Relaxed structures: Rh(001) on InTaO4(010) (wolframite structure)

The metal film is strained to fit the substrate, and the learned potential PET-MAD placed it. DFT then relaxed the substrate's upper half and the film's two nearest planes, with the rest of the film rigid.

The interface (16 In, 64 O, 52 Rh and 16 Ta atoms), relaxed in r2SCAN+rVV10:
148
Lattice="-0.2189 9.6596 0 -10.3097 0 0 0 0 28.7726" pbc="T T F"
O -7.448 1.256 5.5
O -2.293 1.256 5.5
O -5.545 3.577 5.501
O -0.39 3.577 5.501
O -7.558 6.086 5.5
O -2.403 6.086 5.5
O -5.654 8.406 5.501
O -0.499 8.406 5.501
In -9.018 0.001 6.025
In -3.864 0.001 6.025
In -9.128 4.831 6.025
In -3.973 4.831 6.025
Ta -6.496 2.417 6.626
Ta -1.342 2.417 6.626
Ta -6.606 7.246 6.626
Ta -1.451 7.246 6.626
O -10.067 1.354 7.151
O -4.913 1.354 7.151
O -8.081 3.478 7.151
O -2.926 3.478 7.151
O -10.177 6.184 7.151
O -5.022 6.184 7.151
O -8.19 8.308 7.151
O -3.035 8.308 7.151
O -7.455 1.372 8.291
O -2.3 1.372 8.291
O -5.54 3.458 8.292
O -0.385 3.458 8.292
O -7.564 6.202 8.291
O -2.409 6.202 8.291
O -5.65 8.288 8.292
O -0.495 8.288 8.292
Ta -9.075 2.415 8.741
Ta -3.92 2.415 8.741
Ta -9.184 7.244 8.741
Ta -4.03 7.244 8.741
In -6.443 0 9.555
In -1.289 0 9.555
In -6.553 4.83 9.555
In -1.398 4.83 9.555
O -9.827 1.162 9.925
O -4.672 1.162 9.925
O -8.325 3.667 9.925
O -3.17 3.667 9.925
O -9.936 5.992 9.925
O -4.782 5.992 9.925
O -8.434 8.497 9.925
O -3.279 8.497 9.925
O -7.237 1.163 11.311
O -2.103 1.156 11.268
O -5.738 3.66 11.302
O -0.591 3.651 11.256
O -7.369 5.998 11.301
O -2.206 6.007 11.256
O -5.87 8.495 11.312
O -0.694 8.502 11.268
In -9.014 0 11.634
In -9.141 4.824 11.624
In -3.966 4.834 11.624
In -4.092 9.658 11.634
Ta -6.486 2.418 12.512
Ta -1.341 2.403 12.467
Ta -6.621 7.24 12.512
Ta -1.455 7.255 12.467
O -10.014 1.365 12.907
O -4.852 1.367 12.926
O -8.119 3.462 12.878
O -2.964 3.464 12.892
O -10.143 6.194 12.892
O -4.988 6.196 12.877
O -8.255 8.29 12.926
O -3.093 8.292 12.908
O -0.399 3.496 14.004
O -2.398 6.161 14.003
O -7.422 1.371 14.136
O -2.263 1.352 14.055
O -5.57 3.466 14.141
O -7.537 6.191 14.14
O -5.685 8.285 14.137
O -0.535 8.304 14.056
Ta -9.063 2.443 14.453
Ta -3.91 2.427 14.474
Ta -9.197 7.229 14.475
Ta -4.044 7.212 14.453
In -1.399 4.829 15.252
In -1.51 9.658 15.36
In -6.554 4.829 15.528
In -6.662 9.658 15.496
O -9.896 1.365 15.742
O -3.069 3.569 15.715
O -8.437 3.733 15.656
O -4.668 5.921 15.655
O -10.036 6.085 15.714
O -3.212 8.289 15.745
O -4.536 1.212 15.754
O -8.57 8.444 15.754
Rh -2.16 3.671 17.628
Rh -8.492 4.412 17.647
Rh -4.61 5.233 17.645
Rh -0.632 5.972 17.628
Rh -3.698 1.428 17.692
Rh -10.111 2.156 17.688
Rh -2.989 7.487 17.687
Rh -9.403 8.216 17.692
Rh -7.613 0.764 17.818
Rh -6.145 2.993 17.76
Rh -6.957 6.65 17.761
Rh -5.489 8.88 17.816
Rh -1.505 9.652 17.947
Rh -0.239 4.059 19.445
Rh -2.553 5.585 19.445
Rh -9.592 0.354 19.544
Rh -5.676 1.114 19.535
Rh -1.825 1.902 19.518
Rh -8.129 2.617 19.533
Rh -4.169 3.381 19.475
Rh -6.551 4.821 19.534
Rh -8.932 6.263 19.476
Rh -4.973 7.026 19.532
Rh -0.967 7.742 19.518
Rh -7.424 8.53 19.535
Rh -3.509 9.289 19.544
Rh -7.648 0.735 21.343
Rh -3.699 1.478 21.343
Rh -10.06 2.221 21.343
Rh -6.112 2.964 21.343
Rh -2.164 3.707 21.343
Rh -8.525 4.45 21.343
Rh -4.577 5.193 21.343
Rh -0.628 5.936 21.343
Rh -6.989 6.679 21.343
Rh -3.041 7.422 21.343
Rh -9.402 8.165 21.343
Rh -5.454 8.908 21.343
Rh -1.505 9.651 21.343
Rh -9.622 0.363 23.237
Rh -5.673 1.106 23.237
Rh -1.725 1.85 23.237
Rh -8.086 2.593 23.237
Rh -4.138 3.336 23.237
Rh -0.189 4.079 23.237
Rh -6.551 4.822 23.237
Rh -2.602 5.565 23.237
Rh -8.963 6.308 23.237
Rh -5.015 7.051 23.237
Rh -1.067 7.794 23.237
Rh -7.428 8.537 23.237
Rh -3.48 9.28 23.237

The substrate's slab alone (16 In, 64 O and 16 Ta atoms), relaxed in r2SCAN+rVV10:
96
Lattice="-0.2189 9.6596 0 -10.3097 0 0 0 0 28.7726" pbc="T T F"
O -7.448 1.256 5.5
O -2.293 1.256 5.5
O -5.545 3.577 5.501
O -0.39 3.577 5.501
O -7.558 6.086 5.5
O -2.403 6.086 5.5
O -5.654 8.406 5.501
O -0.499 8.406 5.501
In -9.018 0.001 6.025
In -3.864 0.001 6.025
In -9.128 4.831 6.025
In -3.973 4.831 6.025
Ta -6.496 2.417 6.626
Ta -1.342 2.417 6.626
Ta -6.606 7.246 6.626
Ta -1.451 7.246 6.626
O -10.067 1.354 7.151
O -4.913 1.354 7.151
O -8.081 3.478 7.151
O -2.926 3.478 7.151
O -10.177 6.184 7.151
O -5.022 6.184 7.151
O -8.19 8.308 7.151
O -3.035 8.308 7.151
O -7.455 1.372 8.291
O -2.3 1.372 8.291
O -5.54 3.458 8.292
O -0.385 3.458 8.292
O -7.564 6.202 8.291
O -2.409 6.202 8.291
O -5.65 8.288 8.292
O -0.495 8.288 8.292
Ta -9.075 2.415 8.741
Ta -3.92 2.415 8.741
Ta -9.184 7.244 8.741
Ta -4.03 7.244 8.741
In -6.443 0 9.555
In -1.289 0 9.555
In -6.553 4.83 9.555
In -1.398 4.83 9.555
O -9.827 1.162 9.925
O -4.672 1.162 9.925
O -8.325 3.667 9.925
O -3.17 3.667 9.925
O -9.936 5.992 9.925
O -4.782 5.992 9.925
O -8.434 8.497 9.925
O -3.279 8.497 9.925
O -7.25 1.163 11.269
O -2.096 1.163 11.269
O -5.746 3.666 11.269
O -0.591 3.666 11.269
O -7.36 5.993 11.269
O -2.205 5.993 11.269
O -5.856 8.495 11.269
O -0.701 8.495 11.269
In -9.021 -0.001 11.653
In -3.866 -0.001 11.653
In -9.13 4.829 11.653
In -3.976 4.829 11.653
Ta -6.498 2.414 12.454
Ta -1.343 2.414 12.454
Ta -6.608 7.244 12.454
Ta -1.453 7.244 12.454
O -10.036 1.372 12.91
O -4.881 1.372 12.91
O -8.115 3.457 12.91
O -2.961 3.457 12.91
O -10.145 6.201 12.91
O -4.99 6.201 12.91
O -8.225 8.287 12.91
O -3.07 8.287 12.91
O -7.493 1.351 14.045
O -2.338 1.351 14.045
O -5.503 3.478 14.045
O -0.348 3.478 14.045
O -7.602 6.181 14.045
O -2.448 6.181 14.045
O -5.612 8.307 14.045
O -0.458 8.307 14.045
Ta -9.075 2.414 14.575
Ta -3.921 2.414 14.575
Ta -9.185 7.244 14.575
Ta -4.03 7.244 14.574
In -6.443 -0.001 15.172
In -1.288 -0.001 15.172
In -6.553 4.829 15.172
In -1.398 4.829 15.172
O -10.028 1.255 15.699
O -4.873 1.255 15.699
O -8.123 3.574 15.699
O -2.968 3.574 15.699
O -10.137 6.085 15.699
O -4.983 6.085 15.699
O -8.232 8.403 15.699
O -3.078 8.403 15.699

The strained film alone (52 Rh atoms), relaxed in r2SCAN+rVV10:
52
Lattice="-0.2189 9.6596 0 -10.3097 0 0 0 0 28.7726" pbc="T T F"
Rh -7.93 0.294 18.148
Rh -3.981 1.037 18.148
Rh -10.342 1.78 18.148
Rh -6.394 2.523 18.148
Rh -2.446 3.266 18.148
Rh -8.807 4.009 18.148
Rh -4.859 4.753 18.148
Rh -0.91 5.495 18.148
Rh -7.271 6.239 18.148
Rh -3.323 6.982 18.148
Rh -9.684 7.725 18.148
Rh -5.736 8.468 18.148
Rh -1.787 9.211 18.148
Rh -5.959 0.666 19.896
Rh -2.01 1.409 19.896
Rh -8.372 2.152 19.896
Rh -4.423 2.895 19.896
Rh -0.475 3.638 19.896
Rh -6.836 4.381 19.896
Rh -2.888 5.124 19.896
Rh -9.249 5.867 19.896
Rh -5.301 6.61 19.896
Rh -1.352 7.354 19.896
Rh -7.713 8.097 19.896
Rh -3.765 8.84 19.896
Rh -10.126 9.583 19.896
Rh -7.933 0.294 21.727
Rh -3.985 1.037 21.727
Rh -10.346 1.78 21.727
Rh -6.398 2.524 21.727
Rh -2.449 3.267 21.727
Rh -8.81 4.01 21.727
Rh -4.862 4.753 21.727
Rh -0.914 5.496 21.727
Rh -7.275 6.239 21.727
Rh -3.326 6.982 21.727
Rh -9.688 7.725 21.727
Rh -5.739 8.468 21.727
Rh -1.791 9.211 21.727
Rh -5.959 0.666 23.622
Rh -2.01 1.409 23.622
Rh -8.372 2.152 23.622
Rh -4.423 2.895 23.622
Rh -0.475 3.638 23.622
Rh -6.836 4.381 23.622
Rh -2.888 5.124 23.622
Rh -9.249 5.867 23.622
Rh -5.301 6.61 23.622
Rh -1.352 7.353 23.622
Rh -7.714 8.096 23.622
Rh -3.765 8.839 23.622
Rh -10.126 9.582 23.622
